Relaxed structures from a DFT study of randomly placed interstitial H atoms in NiSi2 (Fm-3m); 12.1 per 100 lattice sites

They can include metastable forms, forms that only their symmetry keeps from distorting, and reference structures, such as a clean host or a free molecule. Many lattices were held, and may come from another functional. Learned potentials proposed many of the starting structures, and made any amorphous part.

A periodic cell (25 H, 69 Ni and 138 Si atoms), relaxed in PBEsol with the lattice free:
232
Lattice="-2.6738 -13.59 -0.0653 -10.9103 2.7218 -8.2309 5.361 -2.7862 -13.614" pbc="T T T"
Ni -5.574 -0.121 -21.802
Si -6.86 -6.877 -20.566
Si -6.923 -12.34 -20.505
Si -6.771 -9.56 -20.54
Si -4.177 -1.438 -20.477
Si -6.862 -4.135 -20.444
Ni -8.221 -10.921 -19.174
Ni -5.613 -13.683 -19.143
Ni -5.509 -8.25 -19.127
Ni -5.488 -2.759 -19.121
H -5.379 -5.614 -18.96
Si -4.267 -6.678 -17.873
Si -1.311 -1.281 -17.905
Si -9.532 -12.299 -17.842
Si -4.174 -12.304 -17.79
Si -6.855 -12.246 -17.829
Si -6.883 -9.554 -17.833
Si -4.181 -9.569 -17.794
Si -6.794 -6.787 -17.822
Si -6.809 -4.097 -17.756
Si -1.485 -6.785 -17.72
Si -4.129 -4.054 -17.714
Si -1.391 -4.098 -17.71
Si -6.811 -1.411 -17.723
Si -4.215 -1.478 -17.638
Ni -2.723 -13.684 -16.474
Ni -5.595 -10.87 -16.461
Ni -2.926 -8.081 -16.465
Ni -8.135 -8.177 -16.428
Ni -8.185 -2.686 -16.352
H -5.398 -2.673 -16.445
Ni -2.685 -2.705 -16.389
Ni -5.485 0.028 -16.396
H -2.948 -11.052 -16.349
Ni -0.062 -10.961 -16.324
Ni -0.111 -5.466 -16.345
Ni -5.49 -5.43 -16.338
H -0.278 -8.331 -16.219
Si -3.901 -12.023 -15.299
Si -1.361 -12.34 -15.156
Si -1.26 -9.284 -15.22
Si -1.401 -15.028 -15.111
Si -6.779 -12.272 -15.091
Si -9.469 -12.23 -15.121
Si -9.479 -9.582 -15.136
Si -6.804 -9.492 -15.066
Si -4.157 -9.488 -15.137
Si -6.824 -6.826 -15.075
Si -9.555 -6.733 -15.144
Si -4.12 -4.033 -15.057
Si -6.766 -1.388 -15.066
Si -4.102 -1.362 -15.073
Si 1.327 -12.333 -15.016
Si -4.145 -6.754 -15.006
Si -1.444 -6.81 -15.025
Si 1.256 -6.811 -14.964
Si 1.328 -4.206 -15.019
Si -1.415 -4.072 -15.032
Si -6.809 -4.021 -15.03
Si -1.358 -1.363 -14.995
Si 1.224 -9.582 -14.904
Ni -0.042 -13.748 -13.756
Ni -5.442 -13.627 -13.763
Ni -8.132 -10.883 -13.762
Ni -2.626 -10.693 -13.847
Ni -8.105 -5.484 -13.797
Ni -8.124 -0.005 -13.779
H -2.81 -13.584 -13.702
Ni -5.479 -8.119 -13.717
Ni -2.77 -5.416 -13.691
Ni -0.023 -2.831 -13.672
Ni -5.426 -2.692 -13.669
Ni 2.653 -10.968 -13.644
Ni -0.063 -8.137 -13.55
Ni 2.657 -5.533 -13.586
Si -1.978 -12.617 -12.787
H 2.413 -12.078 -12.516
Si -4.083 -9.471 -12.508
Si -9.468 -6.813 -12.491
Si -9.462 -12.225 -12.41
Si -6.811 -12.219 -12.432
Si -9.506 -9.51 -12.395
Si -6.803 -9.5 -12.399
Si -6.924 -4.075 -12.354
Si -9.55 -1.332 -12.394
Si -6.818 -1.344 -12.366
Si 1.349 -15.044 -12.328
Si 1.338 -9.58 -12.278
Si -6.811 -6.754 -12.295
Si -4.118 -6.782 -12.285
Si -1.399 -6.742 -12.314
Si -4.105 -4.054 -12.332
Si -1.426 -4.109 -12.306
Si 1.336 -4.127 -12.267
Si -1.375 -1.469 -12.346
Si 1.333 -1.519 -12.267
Si -4.092 -1.367 -12.293
Si -1.343 -9.658 -12.231
Si 1.319 -6.851 -12.246
Si 3.993 -4.22 -12.199
Si -9.228 1.069 -12.055
Si 0.647 -12.664 -11.9
Si -4.475 -12.695 -11.804
Si -10.159 -3.616 -11.761
H -2.625 -11.021 -11.079
Ni -5.505 -10.808 -11.06
Ni -8.147 -8.239 -11.094
H -10.958 -8.131 -11.132
Ni -2.675 -8.11 -11.054
Ni -5.449 -5.336 -11.072
H -8.277 0.102 -11.085
H -0.099 -13.658 -10.953
H -5.431 -13.594 -10.952
Ni -10.803 -10.843 -11
Ni -10.797 -5.594 -10.969
H -8.12 -5.293 -11.014
Ni -8.157 -2.618 -11.041
Ni -5.479 0.014 -10.996
Ni -2.666 -13.792 -10.937
Ni 2.718 -8.24 -10.911
Ni -0.079 -5.381 -10.933
Ni -2.744 -2.754 -10.946
Ni 2.711 -2.802 -10.871
Ni 0.08 -10.805 -10.799
H 2.568 -5.599 -10.751
Si -3.47 -10.052 -10.234
Si -8.775 -6.342 -10.09
Si -1.332 -12.315 -9.67
Si -9.526 -12.229 -9.673
Si -6.911 -12.223 -9.672
Si -12.242 -9.579 -9.654
Si 1.559 -6.587 -9.742
Si -6.928 -3.992 -9.691
Si -6.816 -9.456 -9.619
Si -9.505 -9.405 -9.648
Si -12.187 -6.943 -9.561
Si -1.313 -6.772 -9.616
Si -4.128 -4.156 -9.601
Si -9.513 -1.449 -9.56
Si -4.1 -1.367 -9.643
Si -6.863 -1.314 -9.645
Si 1.403 -12.225 -9.525
Si 1.431 -9.522 -9.518
Si -1.421 -4.053 -9.531
Si 1.317 -4.081 -9.523
Si -1.417 -1.377 -9.507
Si 1.362 -1.402 -9.504
Si -9.525 1.341 -9.524
Si -1.207 -9.418 -9.45
Si -6.215 -6.362 -9.204
Si -4.574 -11.802 -9.12
Si -3.658 -7.491 -9.109
Si -10.137 -4.541 -9.087
Ni 0.098 -13.672 -8.252
Ni -8.216 -10.906 -8.298
H -5.413 -10.806 -8.272
Ni 0.197 -7.982 -8.335
Ni -5.479 -2.691 -8.305
Ni -2.62 -10.943 -8.246
Ni -10.935 -8.284 -8.192
H -2.677 -8.309 -8.202
H -10.951 -5.532 -8.227
Ni -2.721 -5.465 -8.237
H -5.393 -5.442 -8.225
Ni -0.042 -2.747 -8.173
Ni -2.828 -0.069 -8.181
Ni -8.144 0.028 -8.205
Ni -5.588 -8.195 -8.113
Ni -8.137 -5.36 -8.137
Ni -10.815 -2.641 -8.084
Si -1.275 -12.347 -6.958
Si -9.535 -6.813 -6.974
Si -6.824 -12.246 -6.903
Si -9.546 -9.575 -6.898
Si -6.895 -9.621 -6.859
Si -4.164 -9.544 -6.921
Si -1.289 -6.882 -6.944
Si -4.184 -4.149 -6.932
Si -6.809 -4.01 -6.863
Si -4.154 -1.393 -6.877
Si -6.787 -1.341 -6.913
Si -4.022 -12.307 -6.806
Si -6.898 -6.826 -6.774
Si -4.211 -6.763 -6.761
Si 1.406 -6.803 -6.758
Si -1.419 -4.135 -6.785
Si 1.349 -4.061 -6.831
Si -1.423 -1.414 -6.79
Si 1.366 -1.42 -6.839
Si -9.478 -1.312 -6.824
Si -6.816 1.382 -6.804
Si -9.491 -3.978 -6.723
Si -1.757 -9.912 -6.352
Ni -2.64 -13.656 -5.62
Ni 0.121 -10.973 -5.635
Ni -2.893 -2.767 -5.593
H -8.321 -11.019 -5.459
Ni -5.435 -10.973 -5.522
H -2.679 -10.883 -5.498
Ni -8.28 -8.193 -5.533
Ni -2.778 -8.076 -5.532
Ni -5.594 -5.412 -5.454
Ni 0.065 -5.418 -5.545
H -2.798 -5.335 -5.488
Ni -8.073 -2.604 -5.474
Ni -5.459 -0.068 -5.508
H -5.6 -8.303 -5.302
Si -1.83 -6.168 -4.584
Si -6.604 -9.367 -4.33
Si -1.323 -12.37 -4.162
Si -6.764 -12.286 -4.192
Si -4.042 -12.189 -4.187
Si -3.979 -9.505 -4.133
Si -6.928 -6.836 -4.115
Si -4.229 -6.814 -4.126
Si -4.244 -4.121 -4.108
Si -4.046 -1.386 -4.127
Si -1.009 -9.91 -3.849
Si -1.81 -3.514 -3.72
Si -0.848 -0.978 -3.705
H -2.72 -8.232 -2.915
H -2.646 -13.637 -2.826
H -2.721 -2.676 -2.757
Ni -2.739 -10.958 -2.747
Ni -2.861 -5.392 -2.681
H -0.147 -5.415 -2.655
Ni -2.752 -0.017 -2.733
Ni 0.034 -2.772 -2.6
Si -1.812 -7.308 -2.071
Si -4.038 -12.312 -1.429
Si -1.285 -4.278 -1.323
Si -1.383 -1.415 -1.291
